Relaxed surfaces of NaB2Nb6O11 (P-3m1)

Miller indices refer to the conventional cell with roughly a = 5.9 Å, c = 7.4 Å. A slab's termination, or an adsorbate's site, needn't be the most stable one. Unless it was free, the lattice is the bulk crystal's, which may come from another functional.

A (0001) slab (8 B, 4 Na, 24 Nb and 44 O atoms), relaxed in r2SCAN:
80
Lattice="5.9033 0 0 0 10.2248 0 0 0 31.0129" pbc="T T F"
Na 0 0.002 7.643
O 0 1.981 9.055
B 0 3.383 9.105
B 2.952 8.541 9.08
O 1.735 9.236 9.053
O 4.168 9.236 9.053
O 2.952 1.677 9.23
O 1.198 4.081 9.157
O 4.705 4.081 9.157
O 0 6.839 9.206
O 2.952 7.156 9.156
Nb 1.388 0.795 10.333
Nb 4.515 0.795 10.333
Nb 2.952 3.502 10.262
Nb 1.562 5.914 10.254
Nb 4.341 5.914 10.254
Nb 0 8.618 10.327
O 0 5.126 11.447
O 1.482 2.562 11.461
O 4.422 2.562 11.461
O 1.475 7.652 11.457
O 4.429 7.652 11.457
O 2.952 10.207 11.466
Nb 0 1.599 12.629
Nb 1.559 4.309 12.606
Nb 4.344 4.309 12.606
Nb 2.952 6.717 12.605
Nb 1.387 9.417 12.629
Nb 4.516 9.417 12.629
O 0 3.417 13.68
O 2.952 8.503 13.692
O 1.742 1.011 13.827
O 4.161 1.011 13.827
O 2.952 3.114 13.813
O 1.213 6.104 13.805
O 4.69 6.104 13.805
O 0 8.2 13.823
B 2.952 1.71 13.859
B 0 6.805 13.851
Na 0 0.023 15.512
Na 2.952 5.09 15.5
O 0 1.999 17.2
B 0 3.402 17.154
O 1.209 4.101 17.186
O 4.694 4.101 17.186
O 2.952 7.138 17.19
B 2.952 8.532 17.161
O 1.739 9.233 17.208
O 4.165 9.233 17.208
O 2.952 1.695 17.333
O 0 6.834 17.32
Nb 1.393 0.804 18.407
Nb 4.511 0.804 18.407
Nb 2.952 3.514 18.384
Nb 1.565 5.92 18.384
Nb 4.339 5.92 18.384
Nb 0 8.62 18.408
O 0 5.13 19.547
O 1.47 2.551 19.552
O 4.433 2.551 19.552
O 1.477 7.685 19.556
O 4.426 7.685 19.556
O 2.952 10.211 19.566
Nb 1.563 4.317 20.68
Nb 4.34 4.317 20.68
Nb 2.952 6.719 20.686
Nb 0 1.61 20.751
Nb 1.39 9.424 20.759
Nb 4.514 9.424 20.759
O 0 3.435 21.783
O 2.952 8.499 21.806
O 1.754 1.031 21.856
O 4.15 1.031 21.856
B 2.952 1.73 21.908
B 0 6.796 21.933
O 0 8.181 21.856
O 2.952 3.131 21.958
O 1.216 6.101 21.96
O 4.687 6.101 21.96
Na 2.952 5.111 23.37

A (0001) slab (4 B, 2 Na, 12 Nb and 22 O atoms), relaxed in r2SCAN with the first 14 atoms held:
40
Lattice="5.9033 0 0 -2.9516 5.1124 0 0 0 29.3646" pbc="T T F"
O 0 3.408 12.039
O 1.74 1.005 12.173
O 4.163 1.005 12.173
B 2.952 1.704 12.21
O 2.952 3.103 12.173
Na 0 0 13.858
O 0 2.009 15.544
B 0 3.408 15.506
O -1.211 4.108 15.544
O 1.211 4.108 15.544
O 2.952 1.704 15.678
Nb 1.39 0.803 16.746
Nb 4.513 0.803 16.746
Nb 2.952 3.507 16.746
O 0 2.021 7.544
B 0 3.408 7.498
O -1.202 4.102 7.544
O 1.202 4.102 7.544
O 2.952 1.704 7.586
Nb 1.39 0.802 8.622
Nb 4.513 0.802 8.622
Nb 2.952 3.507 8.622
O 2.952 0.013 9.825
O 1.487 2.55 9.825
O 4.416 2.55 9.825
Nb 0 1.605 10.973
Nb -1.561 4.31 10.973
Nb 1.561 4.31 10.973
O 2.952 0.008 17.915
O 1.483 2.552 17.915
O 4.42 2.552 17.915
Nb 0 1.604 19.048
Nb -1.563 4.311 19.048
Nb 1.563 4.311 19.048
O 0 3.408 20.15
O 1.739 1.004 20.331
O 4.164 1.004 20.331
B 2.952 1.704 20.327
O 2.952 3.104 20.331
Na 0 0 21.71
